Relaxed structures from a DFT study of the asymmetric 43.1° grain boundary (3 -15 5)/(13 -9 3) (Σ37) in L12 Al3Sc

They can include metastable forms and reference structures, such as a clean host or a free molecule. Learned potentials proposed many of the starting structures, and made any amorphous part.

A form of the boundary (366 Al and 122 Sc atoms), relaxed in r2SCAN:
488
Lattice="12.923 0 -0.0069 -1.2923 20.7976 -0.0048 -2.704 5.2769 32.0065" pbc="T T T"
Al 0 0 0
Al -0.646 10.399 -0.005
Al 3.869 8.276 0.225
Sc 10.34 8.265 0.205
Al 3.234 18.664 0.259
Al 9.703 18.667 0.263
Al 1.93 6.149 0.465
Al 8.397 6.142 0.454
Sc 1.298 16.532 0.534
Al 7.765 16.536 0.533
Al -0.005 4.019 0.717
Sc 6.456 4.019 0.712
Al -0.641 14.411 0.801
Al 5.822 14.413 0.788
Al 4.514 1.89 0.975
Al 10.981 1.892 0.99
Al 3.879 12.285 1.031
Sc 10.35 12.283 1.026
Al 1.93 10.157 1.27
Al 8.407 10.153 1.251
Sc 1.286 20.548 1.261
Al 7.764 20.561 1.257
Al -0.008 8.032 1.498
Sc 6.463 8.024 1.485
Al -0.645 18.419 1.54
Al 5.817 18.423 1.539
Al 4.517 5.91 1.734
Al 10.979 5.899 1.73
Al 3.892 16.296 1.81
Sc 10.344 16.3 1.814
Sc 2.577 3.784 1.988
Al 9.042 3.778 1.991
Al 1.942 14.169 2.082
Al 8.416 14.17 2.07
Al 7.115 1.65 2.244
Al 0.637 1.653 2.251
Al 0 12.036 2.331
Sc 6.471 12.048 2.292
Al 4.514 9.91 2.52
Al 10.985 9.911 2.548
Al 3.883 20.322 2.514
Sc 10.334 20.316 2.542
Al 9.053 7.774 2.743
Sc 2.564 7.793 2.78
Al 1.95 18.174 2.795
Al 8.419 18.188 2.817
Al 7.093 5.647 2.993
Al 0.637 5.667 3.015
Al 0.015 16.056 3.091
Sc 6.481 16.071 3.094
Al 5.171 3.535 3.225
Sc 11.616 3.536 3.264
Al 4.54 13.938 3.34
Al 11.001 13.917 3.356
Al 3.208 1.412 3.489
Al 9.697 1.411 3.561
Sc 2.593 11.8 3.59
Al 9.065 11.803 3.57
Al 0.629 9.663 3.827
Al 7.107 9.655 3.77
Al -0.03 20.073 3.817
Sc 6.482 20.092 3.771
Al 5.151 7.539 4.025
Sc 11.621 7.53 4.043
Al 4.554 17.957 4.113
Al 10.974 17.956 4.13
Al 3.236 5.447 4.275
Al 9.682 5.408 4.286
Sc 2.617 15.827 4.369
Al 9.065 15.811 4.379
Al 1.278 3.318 4.537
Sc 7.725 3.279 4.535
Al 7.115 13.711 4.62
Al 0.683 13.671 4.68
Al 5.802 1.163 4.778
Al 12.286 1.197 4.805
Al 5.181 11.566 4.78
Sc 11.62 11.527 4.918
Sc 2.532 19.844 4.996
Al 3.196 9.399 5.093
Al 9.672 9.366 5.068
Al 9.045 19.852 5.14
Sc 7.742 7.278 5.225
Al 1.288 7.337 5.379
Al 0.673 17.719 5.367
Al 7.18 17.768 5.391
Al -0.7 5.169 5.515
Al 5.804 5.189 5.549
Sc -1.266 15.584 5.645
Sc 3.891 3.088 5.683
Al 5.196 15.61 5.674
Al 10.283 3.065 5.85
Al 9.707 13.426 5.936
Sc 7.699 11.282 6.033
Al 3.287 13.478 5.963
Al 0.625 21.775 6.026
Al 7.052 21.707 6.087
Al 1.293 11.217 6.162
Al 5.843 9.119 6.346
Al 5.118 19.618 6.299
Sc -1.252 19.629 6.408
Al -0.656 9.059 6.49
Sc 3.842 7.092 6.62
Al 10.265 7.085 6.681
Al 3.203 17.585 6.706
Al 2.055 4.89 6.834
Al 8.405 4.928 6.835
Al 9.745 17.508 6.769
Al 1.417 15.305 6.915
Sc 7.827 15.358 6.944
Sc -0.043 2.985 7.129
Al 6.35 2.932 7.221
Sc 3.971 11.034 7.204
Al -0.61 13.311 7.177
Al 3.166 21.483 7.173
Al 9.67 21.575 7.189
Al 5.86 13.245 7.258
Al 10.124 10.781 7.352
Al 5.774 17.409 7.63
Al 6.457 6.707 7.73
Sc 0.05 6.54 7.789
Al 8.325 8.776 7.796
Al -0.443 17.212 7.827
Sc 7.785 19.458 7.91
Al 1.353 19.572 8.034
Al 2.728 2.454 8.228
Al 4.48 4.737 8.17
Al 10.482 15.256 8.299
Sc 8.959 2.396 8.418
Al 10.699 4.9 8.366
Al -0.422 11.018 8.371
Al 1.924 12.626 8.443
Al 8.398 12.724 8.368
Sc 4.059 15.283 8.438
Al 5.45 21.328 8.375
Sc 1.792 9.248 8.505
Al 6.438 10.793 8.525
Al -0.617 21.523 8.519
Al 4.663 8.543 9.046
Al 10.392 18.736 9.199
Sc 10.982 8.416 9.312
Al 3.778 18.448 9.311
Al 7.508 4.68 9.415
Al 1.246 4.397 9.46
Sc 0.384 14.825 9.537
Al 6.944 14.82 9.619
Al 9.721 21.396 9.832
Al 3.752 10.986 9.962
Al 10.16 11.129 9.972
Sc 3.033 21.266 9.982
Al 6.427 17.569 10.099
Sc 7.102 7.318 10.298
Al 0.609 7.372 10.337
Al -0.064 17.54 10.288
Al 3.826 3.351 10.406
Al 10.474 3.293 10.484
Sc 9.601 13.826 10.543
Al 3.031 13.782 10.567
Al 8.966 16.586 10.602
Al 5.809 20.247 10.63
Sc 3.212 6.22 10.652
Al 6.47 2.299 10.829
Al 9.653 6.201 10.822
Al -0.02 9.996 10.778
Al 2.491 16.467 10.849
Sc -0.641 20.228 10.849
Al 6.375 9.939 10.869
Al 0.056 2.274 10.959
Sc 5.719 12.702 11.097
Al -0.748 12.726 11.185
Al 2.552 8.954 11.388
Al 9.031 8.978 11.399
Sc 8.403 19.285 11.387
Sc -0.659 5.124 11.549
Al 5.047 15.473 11.529
Al 1.874 19.21 11.453
Al 5.729 5.113 11.574
Al -1.39 15.48 11.693
Al 7.696 22.074 11.752
Sc 1.835 11.696 11.996
Al 8.296 11.707 11.989
Al 1.216 22.041 11.967
Al -1.355 7.884 12.168
Al 5.063 7.86 12.156
Al -2.028 18.226 12.198
Sc 4.425 18.233 12.176
Al 1.902 4.05 12.327
Sc 8.312 4.057 12.294
Al 1.162 14.435 12.439
Al 7.618 14.443 12.404
Al 4.44 10.647 12.717
Sc 10.91 10.661 12.725
Al 3.845 21.008 12.675
Al 10.265 21.047 12.677
Al 1.262 6.806 12.911
Al 7.021 17.215 12.885
Al 7.716 6.808 12.955
Sc 0.549 17.196 12.975
Sc 4.478 2.975 13.149
Al 10.934 3.014 13.155
Al 3.796 13.387 13.215
Al 10.251 13.412 13.242
Al 6.412 19.975 13.416
Al 0.592 9.576 13.477
Sc 7.047 9.561 13.501
Al -0.073 19.962 13.545
Al 3.801 5.759 13.65
Al 10.291 5.763 13.64
Al 3.139 16.134 13.653
Sc 9.573 16.173 13.656
Al 5.779 22.751 13.872
Al -0.079 12.362 13.988
Al 6.371 12.359 13.952
Sc -0.712 22.742 13.952
Sc 3.174 8.539 14.219
Al 9.65 8.538 14.208
Al 2.512 18.932 14.233
Al 8.968 18.943 14.202
Al -0.051 4.717 14.407
Al 6.401 4.707 14.41
Sc 5.727 15.136 14.418
Al -0.744 15.123 14.475
Al 8.974 11.32 14.729
Al 1.875 21.712 14.743
Sc 8.334 21.711 14.72
Al 2.514 11.309 14.754
Sc -0.691 7.479 14.971
Al 5.741 7.47 14.973
Al -1.389 17.889 14.995
Al 5.093 17.895 14.957
Al 2.524 3.674 15.222
Al 8.978 3.677 15.174
Sc 1.869 14.082 15.233
Al 8.312 14.082 15.216
Al -1.34 10.26 15.5
Al 5.098 10.263 15.5
Al -2.013 20.674 15.516
Sc 4.468 20.673 15.469
Al 1.884 6.439 15.737
Sc 8.342 6.447 15.699
Al 1.212 16.847 15.732
Al 7.666 16.862 15.713
Al 4.455 13.033 15.992
Sc 10.916 13.033 15.992
Al 3.809 23.432 15.992
Al 10.27 23.432 15.992
Al 1.261 9.213 16.282
Al 7.715 9.227 16.262
Sc 0.585 19.627 16.295
Al 7.043 19.635 16.258
Sc 4.459 5.401 16.526
Al 10.94 5.4 16.478
Al 3.828 15.811 16.495
Al 10.266 15.815 16.495
Al 0.615 11.993 16.779
Sc 7.058 11.993 16.762
Al -0.051 22.398 16.821
Al 6.402 22.4 16.773
Al 3.833 8.179 17.038
Al 10.316 8.185 16.999
Al 3.186 18.604 17.022
Sc 9.618 18.595 17.024
Al 6.413 14.765 17.24
Sc 0.592 4.364 17.274
Al 7.052 4.362 17.251
Al -0.047 14.754 17.266
Al 9.671 10.951 17.52
Sc 3.2 10.939 17.577
Al 2.526 21.367 17.585
Al 8.978 21.357 17.588
Al -0.041 7.131 17.793
Al 6.414 7.142 17.762
Al -0.723 17.537 17.787
Sc 5.753 17.535 17.776
Sc 9.639 3.332 18.043
Al 2.556 13.716 18.043
Al 9.006 13.712 18.007
Al 3.147 3.323 18.122
Sc -0.647 9.901 18.339
Al 5.788 9.94 18.342
Al 5.126 20.316 18.345
Al 8.999 6.112 18.45
Al -1.365 20.312 18.355
Sc 1.88 16.514 18.494
Al 8.334 16.498 18.518
Al 2.514 6.099 18.579
Al -1.324 12.663 18.753
Al 5.13 12.687 18.779
Al -2.007 23.061 18.84
Sc 4.448 23.099 18.845
Sc 8.377 8.878 19.02
Al 1.211 19.266 19.04
Al 1.905 8.86 19.11
Al 7.665 19.268 19.084
Al -1.338 5.027 19.318
Al 5.082 5.066 19.32
Sc -1.984 15.414 19.27
Al 4.487 15.428 19.278
Al 1.308 11.631 19.591
Al 7.765 11.639 19.556
Sc 0.615 22.018 19.701
Al 7.025 22.024 19.668
Sc 4.502 7.841 19.819
Al 10.955 7.849 19.797
Al 3.864 18.215 19.839
Al 10.282 18.19 19.827
Al 7.711 4.034 20.027
Al 0.631 14.367 20.006
Sc 7.092 14.378 19.998
Al 1.23 4.001 20.242
Al 10.316 10.594 20.302
Al 3.198 20.961 20.421
Sc 9.586 20.951 20.445
Al 7.053 6.865 20.542
Al 3.88 10.601 20.466
Sc 0.523 6.79 20.608
Al -0.104 17.097 20.596
Al 6.374 17.121 20.607
Al 9.675 13.348 20.81
Sc 3.208 13.373 20.898
Al 8.871 23.801 21.036
Sc 9.568 5.846 21.146
Al 6.435 9.607 21.145
Al 2.552 16.136 21.126
Al 8.946 16.078 21.217
Al -0.726 19.874 21.173
Al 2.457 23.776 21.165
Sc 5.715 19.855 21.343
Al 3.118 5.827 21.365
Al -0.039 9.489 21.393
Al 5.896 12.292 21.428
Sc -0.674 12.249 21.452
Al -1.547 22.781 21.51
Al 5.1 22.723 21.589
Al 8.99 8.535 21.707
Al 8.318 18.702 21.658
Sc 1.825 18.757 21.697
Al 2.499 8.505 21.896
Sc 5.893 4.808 22.013
Al -1.233 14.946 22.023
Al 5.174 15.089 22.032
Al -0.794 4.679 22.163
Al 1.982 11.254 22.375
Sc 8.543 11.25 22.457
Al 7.68 21.677 22.534
Al 1.418 21.394 22.58
Al 5.149 7.626 22.684
Sc -2.055 17.658 22.683
Al -1.465 7.339 22.795
Al 4.263 17.531 22.948
Al 9.544 4.552 23.476
Al 2.489 15.282 23.47
Sc 7.135 16.826 23.49
Al 3.476 4.746 23.62
Sc 4.868 10.791 23.557
Al 0.528 13.35 23.627
Al 7.003 13.448 23.552
Al 9.348 15.056 23.624
Al -1.773 21.174 23.629
Sc -0.032 23.678 23.577
Al -1.555 10.818 23.696
Al 4.447 21.337 23.825
Al 6.198 23.621 23.766
Al 7.574 6.503 23.961
Sc 1.142 6.617 24.085
Al 9.369 8.863 24.167
Al 0.601 17.299 24.198
Sc 8.877 19.534 24.206
Al 2.47 19.368 24.265
Al 3.153 8.666 24.365
Al -1.197 15.293 24.643
Al 3.066 12.829 24.737
Al -0.743 4.499 24.805
Al 5.761 4.591 24.822
Al 9.537 12.763 24.817
Sc 4.955 15.041 24.791
Al 2.577 23.142 24.773
Sc 8.97 23.089 24.866
Sc 1.1 10.716 25.051
Al 7.51 10.77 25.08
Al -0.818 8.567 25.226
Al 0.522 21.146 25.16
Al 6.871 21.185 25.161
Al 5.723 8.489 25.289
Al -1.338 18.989 25.314
Sc 5.085 18.982 25.375
Al 9.583 17.015 25.505
Sc 10.179 6.446 25.586
Al 3.084 16.955 25.649
Al 3.808 6.456 25.695
Al 7.634 14.857 25.833
Al 1.874 4.368 25.908
Al 8.302 4.3 25.969
Al 5.64 12.596 26.032
Sc 1.228 14.792 25.962
Al -0.781 12.648 26.058
Al -1.357 23.009 26.145
Al 3.731 10.464 26.32
Sc 10.193 10.49 26.349
Sc 5.036 22.987 26.312
Al 3.123 20.886 26.445
Al 9.627 20.906 26.48
Al 1.746 8.306 26.603
Al 8.254 8.356 26.627
Al 7.638 18.737 26.616
Sc 1.185 18.796 26.77
Al -0.119 6.222 26.854
Al -0.745 16.709 26.927
Al 5.731 16.675 26.902
Sc 6.395 6.231 26.999
Sc -2.693 14.548 27.077
Al 3.746 14.509 27.215
Al -3.359 24.878 27.19
Al 3.125 24.912 27.217
Al 8.243 12.403 27.315
Al 1.812 12.364 27.375
Sc 1.202 22.796 27.46
Al 7.649 22.757 27.458
Sc 6.31 10.248 27.626
Al -0.139 10.263 27.616
Al 5.691 20.628 27.72
Al -0.755 20.666 27.709
Al -2.048 8.118 27.865
Al 4.373 8.117 27.882
Sc -2.695 18.545 27.952
Al 3.776 18.536 27.969
Sc 2.444 5.983 28.224
Al 8.957 6.001 28.178
Al 1.82 16.42 28.225
Al 8.297 16.412 28.168
Al -0.139 14.271 28.425
Sc 6.334 14.275 28.404
Al -0.77 24.664 28.434
Al 5.719 24.662 28.506
Al -2.075 12.158 28.639
Al 4.386 12.136 28.654
Sc -2.689 22.538 28.73
Al 3.755 22.54 28.769
Sc 2.445 10.004 28.901
Al 8.912 10.018 28.904
Al 1.834 20.427 29.001
Al 8.289 20.408 28.98
Al 0.508 7.886 29.178
Al 6.976 7.901 29.2
Sc 6.362 18.282 29.215
Al -0.126 18.3 29.252
Al -2.058 16.164 29.447
Sc -1.408 5.759 29.452
Al 5.043 5.752 29.48
Al 4.413 16.164 29.474
Sc 2.455 14.026 29.702
Al 8.926 14.039 29.663
Al 8.289 24.422 29.744
Al 1.812 24.424 29.751
Al 0.511 11.904 29.925
Al 6.985 11.905 29.912
Al -0.116 22.296 30.004
Sc 6.35 22.291 30.007
Sc -1.418 9.775 30.18
Al 5.035 9.778 30.185
Al -2.052 20.175 30.265
Al 4.41 20.165 30.261
Al 3.11 7.652 30.456
Al 9.572 7.655 30.454
Al 8.935 18.042 30.497
Sc 2.463 18.05 30.51
Al 1.163 5.513 30.737
Sc 7.641 5.527 30.734
Al 0.52 15.921 30.744
Al 6.997 15.918 30.725
Sc -1.423 13.792 30.969
Al 5.047 13.789 30.964
Al -2.055 24.182 31.004
Al 4.412 24.184 31.02
Al 3.104 11.661 31.207
Al 9.567 11.664 31.194
Sc 2.471 22.056 31.283
Al 8.932 22.056 31.277
Al 1.162 9.538 31.462
Sc 7.629 9.542 31.461
Al 0.53 19.932 31.54
Al 6.997 19.926 31.53
Al -0.776 7.408 31.731
Al 5.693 7.41 31.736
Sc -1.414 17.809 31.789
Al 5.058 17.799 31.77
Sc 3.757 5.277 32
Al 3.111 15.676 31.995
